Relaxed structures: P3121 GaPO4(0001) on R-3m YOF(0001)

4 cells of GaPO4(0001) on 7 of YOF(0001), with [2-1-10] along [41-50]; the film is strained by +3.4% and +3.4% in the plane and −1.7% along its normal. The learned potential PET-MAD placed the film on the substrate, for up to three pairs of terminations. DFT then relaxed up to 6 Å on each side of the interface, with the rest of the substrate held and the rest of the film rigid, and the same atoms of each slab alone.

The interface (42 F, 24 Ga, 138 O, 24 P and 42 Y atoms), relaxed in r2SCAN+rVV10:
270
Lattice="-1.893 9.8364 0 -7.5721 -6.5576 0 0 0 53.76" pbc="T T F"
F -7.569 -2.182 7.011
F -3.784 -2.182 7.011
F -5.677 1.097 7.011
F -1.891 1.097 7.011
F -7.569 4.375 7.011
F -3.784 4.375 7.011
F -1.891 7.654 7.011
Y -7.572 -4.372 8.073
Y -5.679 -1.093 8.073
Y -1.893 -1.093 8.073
Y -7.572 2.186 8.073
Y -3.786 2.185 8.073
Y -5.679 5.464 8.073
Y -1.893 5.464 8.073
O -5.678 -3.279 8.645
O -7.571 0 8.645
O -3.784 0 8.645
O -9.464 3.279 8.645
O -5.678 3.279 8.645
O -1.892 3.279 8.645
O -3.784 6.558 8.645
O -7.572 -4.371 10.329
O -5.678 -1.092 10.329
O -1.893 -1.092 10.329
O -7.572 2.186 10.329
O -3.785 2.186 10.329
O -5.678 5.465 10.329
O -1.893 5.465 10.329
Y -5.68 -3.278 10.892
Y -7.573 0 10.892
Y -3.787 0 10.892
Y -0.001 0.001 10.892
Y -5.68 3.279 10.892
Y -1.894 3.279 10.892
Y -3.787 6.558 10.892
F -7.572 -2.186 11.951
F -3.786 -2.186 11.951
F -5.679 1.093 11.951
F -1.893 1.093 11.951
F -7.572 4.372 11.951
F -3.786 4.372 11.951
F -1.893 7.65 11.951
F -5.679 -3.279 13.308
F -7.572 0 13.308
F -3.786 0 13.308
F 0 0 13.308
F -5.679 3.279 13.308
F -1.893 3.279 13.308
F -3.786 6.558 13.308
Y -7.572 -2.186 14.354
Y -3.786 -2.186 14.354
Y -5.679 1.093 14.354
Y -1.893 1.093 14.354
Y -7.572 4.372 14.354
Y -3.786 4.372 14.354
Y -1.893 7.65 14.354
O -7.572 -4.372 14.91
O -5.679 -1.093 14.91
O -1.893 -1.093 14.91
O -7.572 2.186 14.91
O -3.786 2.186 14.91
O -5.679 5.465 14.91
O -1.893 5.465 14.91
O -7.572 -2.186 16.627
O -3.786 -2.186 16.627
O -5.679 1.093 16.627
O -1.893 1.093 16.627
O -7.572 4.372 16.627
O -3.786 4.372 16.627
O -1.893 7.65 16.627
Y -7.572 -4.372 17.182
Y -5.679 -1.093 17.182
Y -1.893 -1.093 17.182
Y -7.572 2.186 17.182
Y -3.786 2.186 17.182
Y -5.679 5.465 17.182
Y -1.893 5.465 17.182
F -5.679 -3.279 18.229
F -7.572 0 18.229
F -3.786 0 18.229
F 0 0 18.229
F -5.679 3.279 18.229
F -1.893 3.279 18.229
F -3.786 6.558 18.229
F -7.57 -4.371 19.571
F -5.679 -1.063 19.606
F -1.883 -1.078 19.579
F -7.595 2.162 19.585
F -3.808 2.177 19.581
F -5.671 5.445 19.597
F -1.879 5.461 19.619
Y -5.636 -3.329 20.605
Y -0.046 -0.002 20.65
Y -3.8 0.072 20.62
Y -5.738 3.272 20.645
Y -1.864 3.254 20.632
Y -3.742 6.534 20.64
Y -7.591 0.014 20.676
O -3.732 -2.165 21.118
O -7.502 -2.229 21.184
O -1.895 1.129 21.211
O -7.62 4.338 21.18
O -3.792 4.309 21.169
O -1.925 7.667 21.241
O -5.744 1.135 21.255
O -3.829 0.104 22.827
O -5.532 -3.39 22.883
O -7.652 -0.045 22.917
O -0.037 0.022 22.927
O -1.865 3.348 22.922
O -3.735 6.417 22.947
O -5.733 3.382 22.951
Y -3.741 -2.067 23.285
Y -7.434 -2.252 23.376
Y -3.785 4.26 23.361
Y -5.744 1.08 23.548
Y -7.679 4.31 23.513
Y -1.939 1.117 23.605
Y -1.927 7.714 23.566
F -5.597 -1.166 24.233
F -1.996 -1.076 24.176
F -3.905 2.205 24.435
F -7.525 -4.279 24.49
F -7.613 2.161 24.48
F -1.32 5.388 24.968
F -5.343 6.415 25.116
O -1.977 0.793 26.026
O -6.971 4.574 25.994
O -2.589 7.717 26.015
O -6.137 0.252 26.314
O -2.289 3.252 26.303
Ga -4.47 -3.408 26.591
O -5.96 -2.331 26.587
Ga -1.658 4.867 26.672
P -2.078 1.883 27.026
P -6.199 -0.916 27.198
O -3.237 5.628 27.201
P -3.241 7.189 27.23
P -6.715 4.064 27.438
O -2.899 -2.263 27.483
O -5.603 3.027 27.553
O -7.802 -1.037 27.733
O -0.802 2.161 27.869
O -3.233 1.674 28.039
O -7.982 3.541 28.123
O -6.216 5.383 28.114
O -5.347 -0.853 28.489
O -2.478 7.582 28.535
Ga -4.357 2.813 28.879
Ga -7.261 -5.202 29.01
Ga -3.774 -1.606 29.063
Ga -8.592 0.104 29.13
O -6.372 -3.77 29.712
O -2.522 -0.474 29.674
O -7.241 1.144 29.657
O -3.53 4.28 29.656
O -4.161 -2.77 30.417
O -5.093 2.117 30.413
O -1.393 5.391 30.363
O -0.352 0.474 30.452
P -5.361 -3.641 30.849
P -2.574 4.518 30.832
P -1.563 -0.363 30.861
P -6.289 1.277 30.855
O -5.76 -0.102 31.29
O -1.974 3.177 31.29
O -6.706 4.817 31.29
O -2.92 8.095 31.29
O -6.113 -2.968 32.011
O -2.327 0.31 32.011
O -7.059 1.95 32.011
O -3.273 5.229 32.011
Ga -6.168 -1.26 32.648
Ga -2.382 2.019 32.648
Ga -7.114 3.659 32.648
Ga -3.328 6.937 32.648
O -6.875 -5.759 33.28
O -3.089 -2.48 33.28
O -7.821 -0.841 33.28
O -4.035 2.438 33.28
O -5.04 -1.114 34.08
O -1.254 2.165 34.08
O -5.986 3.805 34.08
O -2.2 7.083 34.08
P -7.471 -5.005 34.472
P -3.685 -1.726 34.472
P -8.418 -0.087 34.472
P -4.632 3.192 34.472
O -6.54 -3.858 34.905
O -2.754 -0.579 34.905
O -7.487 1.06 34.905
O -3.701 4.339 34.905
O -7.671 -6.011 35.618
O -3.885 -2.732 35.618
O -8.617 -1.093 35.618
O -4.831 2.186 35.618
Ga -5.334 -3.632 36.265
Ga -1.548 -0.353 36.265
Ga -6.281 1.287 36.265
Ga -2.495 4.565 36.265
O -5.824 -0.357 36.892
O -2.038 2.921 36.892
O -6.77 4.561 36.892
O -2.984 7.84 36.892
O -6.025 -2.728 37.696
O -2.239 0.551 37.696
O -6.971 2.19 37.696
O -3.185 5.469 37.696
P -6.171 -1.249 38.091
P -2.385 2.03 38.091
P -7.117 3.669 38.091
P -3.331 6.948 38.091
O -7.629 -1.013 38.525
O -3.843 2.266 38.525
O -8.575 3.905 38.525
O -4.789 7.184 38.525
O -5.203 -0.923 39.241
O -1.417 2.356 39.241
O -6.149 3.995 39.241
O -2.363 7.274 39.241
Ga -7.482 -5.001 39.885
Ga -3.696 -1.722 39.885
Ga -8.428 -0.083 39.885
Ga -4.642 3.196 39.885
O -6.295 -3.776 40.515
O -2.509 -0.498 40.515
O -7.242 1.142 40.515
O -3.456 4.421 40.515
O -4.135 -2.775 41.314
O -0.349 0.504 41.314
O -5.082 2.144 41.314
O -1.295 5.422 41.314
P -5.344 -3.639 41.707
P -1.558 -0.361 41.707
P -6.29 1.279 41.707
P -2.504 4.558 41.707
O -5.803 -0.087 42.214
O -2.028 3.184 42.175
O -6.761 4.823 42.175
O -2.963 8.11 42.214
O -6.098 -2.945 42.848
O -2.311 0.349 42.843
O -7.044 1.988 42.843
O -3.258 5.252 42.848
Ga -6.158 -1.306 43.57
Ga -2.362 2.033 43.561
Ga -7.095 3.672 43.561
Ga -3.319 6.891 43.57
O -6.945 -6.008 44.23
O -4.106 2.189 44.23
O -3.083 -2.64 44.277
O -7.815 -1 44.277
O -4.718 -0.737 44.785
O -1.108 2.27 44.838
O -5.84 3.91 44.838
O -1.879 7.46 44.785
P -7.308 -4.786 45.336
P -4.468 3.411 45.336
P -3.421 -1.661 45.434
O -2.264 -0.605 45.45
P -8.153 -0.022 45.434
O -6.997 1.035 45.45
O -6.25 -3.791 45.468
Ga -5.165 0.96 45.461
O -3.41 4.406 45.468
Ga -2.325 9.157 45.461
O -7.564 -5.808 46.513
O -4.724 2.389 46.513
O -3.855 -2.167 46.722
O -8.588 -0.528 46.722

The strained slab of P3121 GaPO4(0001) alone (24 Ga, 96 O and 24 P atoms), relaxed in r2SCAN+rVV10:
144
Lattice="-1.893 9.8364 0 -7.5721 -6.5576 0 0 0 34.56" pbc="T T F"
O -7.102 -1.129 6.858
O -7.505 3.901 6.903
O -1.815 3.622 7.13
O -2.436 6.984 7.096
Ga -7.049 -4.92 7.399
O -1.306 1.296 7.376
Ga -1.437 5.402 7.384
O -6.473 -3.269 7.988
P -2.033 2.468 8.125
P -6.583 -1.739 8.175
O -7.422 1.661 8.196
P -7.303 3.121 8.275
O -3.502 2.227 8.498
P -3.206 6.821 8.463
O -4.637 7.382 8.499
O -3.078 5.316 8.658
O -5.296 -1.257 8.864
O -6.046 3.673 8.998
O -8.586 3.856 9.002
O -7.833 -1.341 9.078
O -1.275 2.631 9.468
O -2.393 7.532 9.582
Ga -3.786 -1.797 9.88
Ga -4.565 3.022 9.856
Ga -8.547 0.008 10.205
Ga -7.575 -4.951 10.282
O -6.334 -3.767 10.78
O -2.679 -0.582 10.762
O -7.304 1.121 10.806
O -3.676 4.243 10.876
O -4.181 -2.805 11.391
O -5.105 2.042 11.368
O -0.468 0.416 11.504
O -1.446 5.366 11.474
P -5.349 -3.652 11.943
P -1.675 -0.432 11.925
P -6.297 1.26 11.936
P -2.611 4.493 11.932
O -5.766 -0.117 12.383
O -1.98 3.161 12.383
O -6.712 4.801 12.383
O -2.926 8.08 12.383
O -6.119 -2.984 13.105
O -2.333 0.295 13.105
O -7.065 1.934 13.105
O -3.279 5.213 13.105
Ga -6.174 -1.275 13.742
Ga -2.388 2.003 13.742
Ga -7.121 3.643 13.742
Ga -3.335 6.922 13.742
O -6.881 -5.775 14.374
O -3.095 -2.496 14.374
O -7.827 -0.857 14.374
O -4.041 2.422 14.374
O -5.046 -1.13 15.173
O -1.26 2.149 15.173
O -5.993 3.789 15.173
O -2.207 7.068 15.173
P -7.478 -5.021 15.566
P -3.691 -1.742 15.566
P -8.424 -0.103 15.566
P -4.638 3.176 15.566
O -6.547 -3.874 15.999
O -2.761 -0.595 15.999
O -7.493 1.044 15.999
O -3.707 4.323 15.999
O -3.891 -2.748 16.711
O -0.105 0.531 16.711
O -4.838 2.171 16.711
O -1.052 5.449 16.711
Ga -5.34 -3.648 17.358
Ga -1.554 -0.369 17.358
Ga -6.287 1.271 17.358
Ga -2.501 4.55 17.358
O -5.83 -0.373 17.986
O -2.044 2.906 17.986
O -6.777 4.545 17.986
O -2.991 7.824 17.986
O -6.031 -2.744 18.79
O -2.245 0.535 18.79
O -6.977 2.174 18.79
O -3.191 5.453 18.79
P -6.177 -1.265 19.184
P -2.391 2.014 19.184
P -7.124 3.654 19.184
P -3.337 6.932 19.184
O -7.635 -1.029 19.618
O -3.849 2.25 19.618
O -8.582 3.889 19.618
O -4.796 7.168 19.618
O -5.209 -0.939 20.334
O -1.423 2.34 20.334
O -6.156 3.979 20.334
O -2.37 7.258 20.334
Ga -7.488 -5.017 20.978
Ga -3.702 -1.738 20.978
Ga -8.435 -0.098 20.978
Ga -4.649 3.18 20.978
O -6.301 -3.792 21.608
O -2.515 -0.513 21.608
O -7.248 1.126 21.608
O -3.462 4.405 21.608
O -4.141 -2.79 22.407
O -0.355 0.488 22.407
O -5.088 2.128 22.407
O -1.302 5.407 22.407
P -5.35 -3.655 22.801
P -1.564 -0.376 22.801
P -6.297 1.263 22.801
P -2.511 4.542 22.801
O -5.809 -0.103 23.308
O -2.035 3.168 23.269
O -6.767 4.807 23.269
O -2.969 8.094 23.308
O -6.104 -2.96 23.942
O -2.317 0.333 23.936
O -7.05 1.972 23.936
O -3.265 5.237 23.942
Ga -6.165 -1.322 24.664
Ga -2.369 2.017 24.655
Ga -7.101 3.657 24.655
Ga -3.325 6.875 24.664
O -4.112 2.173 25.324
O -8.844 3.812 25.324
O -3.089 -2.656 25.371
O -7.821 -1.016 25.371
O -4.725 -0.753 25.878
O -1.114 2.255 25.931
O -5.847 3.894 25.931
O -1.885 7.444 25.878
P -7.314 -4.801 26.429
P -4.475 3.395 26.429
P -3.427 -1.677 26.528
O -2.27 -0.621 26.543
P -8.159 -0.038 26.528
O -7.003 1.019 26.543
O -6.256 -3.807 26.562
Ga -5.171 0.944 26.555
O -3.417 4.39 26.562
Ga -2.332 9.141 26.555
O -7.57 -5.824 27.607
O -4.731 2.373 27.607
O -3.861 -2.183 27.816
O -8.594 -0.544 27.816
